Relaxed structures from a DFT study of these cases:
- rock-salt MgO with 1 Be for Mg in 16 formula units; stress-free
- wurtzite MgO with 1 Be for Mg in 16 formula units; stress-free
- wurtzite BeO; stress-free

They can include metastable forms, forms that only their symmetry keeps from distorting, and reference structures, such as a clean host or a free molecule. Many lattices were held, and may come from another functional. Learned potentials proposed many of the starting structures, and made any amorphous part.

A crystal, started in the rock salt structure (BeMg15O16), relaxed in PBEsol with the lattice free:
{"group": "R3m", "cell": {"a": 11.849, "c": 7.295}, "sites": [["Be", "3a", 0, 0, 0.1743], ["Mg", "9b", 0.0849, 0.1698, 0.9097], ["Mg", "9b", 0.1631, 0.0815, 0.5741], ["Mg", "9b", 0.1669, 0.3339, 0.5816], ["Mg", "18c", 0.0023, 0.2487, 0.2526], ["O", "3a", 0, 0, 0.7476], ["O", "9b", 0.0859, 0.1717, 0.4192], ["O", "9b", 0.1523, 0.0762, 0.089], ["O", "9b", 0.1668, 0.3336, 0.0814], ["O", "18c", 0.0017, 0.2516, 0.7515]]}

A crystal, started in the rock salt structure (BeMg15O16), relaxed in r2SCAN+rVV10 with the lattice free:
{"group": "R3m", "cell": {"a": 11.785, "c": 7.258}, "sites": [["Be", "3a", 0, 0, 0.1715], ["Mg", "9b", 0.0851, 0.1702, 0.9094], ["Mg", "9b", 0.163, 0.0815, 0.5743], ["Mg", "9b", 0.167, 0.334, 0.5818], ["Mg", "18c", 0.0024, 0.2487, 0.2529], ["O", "3a", 0, 0, 0.7478], ["O", "9b", 0.0861, 0.1721, 0.4197], ["O", "9b", 0.1526, 0.0763, 0.0884], ["O", "9b", 0.1668, 0.3336, 0.0815], ["O", "18c", 0.0017, 0.2517, 0.7516]]}

A crystal, started in the rock salt structure (BeMg15O16), relaxed in LDA with the lattice free:
{"group": "R3m", "cell": {"a": 11.709, "c": 7.205}, "sites": [["Be", "3a", 0, 0, 0.1791], ["Mg", "9b", 0.0847, 0.1694, 0.9103], ["Mg", "9b", 0.1633, 0.0816, 0.5745], ["Mg", "9b", 0.167, 0.3339, 0.5816], ["Mg", "18c", 0.0021, 0.2486, 0.2521], ["O", "3a", 0, 0, 0.7479], ["O", "9b", 0.0855, 0.171, 0.4183], ["O", "9b", 0.1528, 0.0764, 0.0891], ["O", "9b", 0.1667, 0.3335, 0.0813], ["O", "18c", 0.0015, 0.2515, 0.7511]]}

A crystal, started in the wurtzite structure (BeMg15O16), relaxed in PBEsol with the lattice free:
{"group": "Pm", "cell": {"a": 7.293, "b": 6.902, "c": 7.295, "beta": 109.54}, "sites": [["Be", "1a", 0.1317, 0, 0.7985], ["Mg", "1a", 0.0825, 0, 0.4176], ["Mg", "1a", 0.5747, 0, 0.9235], ["Mg", "1a", 0.6703, 0, 0.3394], ["Mg", "1b", 0.0851, 0.5, 0.4149], ["Mg", "1b", 0.1685, 0.5, 0.8324], ["Mg", "1b", 0.5847, 0.5, 0.9181], ["Mg", "1b", 0.6656, 0.5, 0.3352], ["Mg", "2c", 0.3347, 0.2413, 0.1624], ["Mg", "2c", 0.4134, 0.247, 0.5878], ["Mg", "2c", 0.8332, 0.2488, 0.6678], ["Mg", "2c", 0.9204, 0.243, 0.0806], ["O", "1a", 0.3102, 0, 0.6853], ["O", "1a", 0.4348, 0, 0.1041], ["O", "1a", 0.8381, 0, 0.1727], ["O", "1a", 0.9235, 0, 0.5915], ["O", "1b", 0.3349, 0.5, 0.6669], ["O", "1b", 0.4119, 0.5, 0.0835], ["O", "1b", 0.8371, 0.5, 0.1643], ["O", "1b", 0.92, 0.5, 0.588], ["O", "2c", 0.0911, 0.2217, 0.9045], ["O", "2c", 0.169, 0.2482, 0.3325], ["O", "2c", 0.5864, 0.2506, 0.4244], ["O", "2c", 0.6662, 0.2462, 0.8361]]}

A crystal, started in the wurtzite structure (BeMg15O16), loosely relaxed in r2SCAN+rVV10 with the lattice free:
{"group": "Pm", "cell": {"a": 7.255, "b": 6.864, "c": 7.257, "beta": 109.51}, "sites": [["Be", "1a", 0.1316, 0, 0.7982], ["Mg", "1a", 0.0824, 0, 0.4173], ["Mg", "1a", 0.5751, 0, 0.9236], ["Mg", "1a", 0.6703, 0, 0.3394], ["Mg", "1b", 0.0852, 0.5, 0.4151], ["Mg", "1b", 0.1684, 0.5, 0.8327], ["Mg", "1b", 0.5845, 0.5, 0.9181], ["Mg", "1b", 0.6657, 0.5, 0.3351], ["Mg", "2c", 0.3349, 0.2415, 0.1628], ["Mg", "2c", 0.4134, 0.2469, 0.5879], ["Mg", "2c", 0.8331, 0.249, 0.6677], ["Mg", "2c", 0.9204, 0.2433, 0.0806], ["O", "1a", 0.3107, 0, 0.685], ["O", "1a", 0.4348, 0, 0.1042], ["O", "1a", 0.8381, 0, 0.1725], ["O", "1a", 0.9229, 0, 0.5908], ["O", "1b", 0.3349, 0.5, 0.667], ["O", "1b", 0.4121, 0.5, 0.0837], ["O", "1b", 0.837, 0.5, 0.1643], ["O", "1b", 0.9199, 0.5, 0.5879], ["O", "2c", 0.091, 0.2224, 0.9048], ["O", "2c", 0.169, 0.2482, 0.3326], ["O", "2c", 0.5864, 0.2507, 0.4244], ["O", "2c", 0.6663, 0.2462, 0.8361]]}

A crystal, started in the wurtzite structure (BeMg15O16), loosely relaxed in LDA with the lattice free:
{"group": "Pm", "cell": {"a": 7.213, "b": 6.832, "c": 7.215, "beta": 109.7}, "sites": [["Be", "1a", 0.1328, 0, 0.7996], ["Mg", "1a", 0.0824, 0, 0.4177], ["Mg", "1a", 0.5752, 0, 0.9235], ["Mg", "1a", 0.6704, 0, 0.3394], ["Mg", "1b", 0.0852, 0.5, 0.4152], ["Mg", "1b", 0.1683, 0.5, 0.8328], ["Mg", "1b", 0.5845, 0.5, 0.918], ["Mg", "1b", 0.6657, 0.5, 0.3351], ["Mg", "2c", 0.3349, 0.2416, 0.1628], ["Mg", "2c", 0.4133, 0.2467, 0.5879], ["Mg", "2c", 0.8333, 0.2488, 0.6677], ["Mg", "2c", 0.9205, 0.2432, 0.0805], ["O", "1a", 0.3105, 0, 0.6854], ["O", "1a", 0.4338, 0, 0.1031], ["O", "1a", 0.8377, 0, 0.1723], ["O", "1a", 0.9234, 0, 0.5914], ["O", "1b", 0.3348, 0.5, 0.667], ["O", "1b", 0.4122, 0.5, 0.0837], ["O", "1b", 0.8371, 0.5, 0.1643], ["O", "1b", 0.9197, 0.5, 0.5878], ["O", "2c", 0.0912, 0.2221, 0.9047], ["O", "2c", 0.1689, 0.2482, 0.3326], ["O", "2c", 0.586, 0.2505, 0.424], ["O", "2c", 0.6663, 0.2463, 0.8359]]}
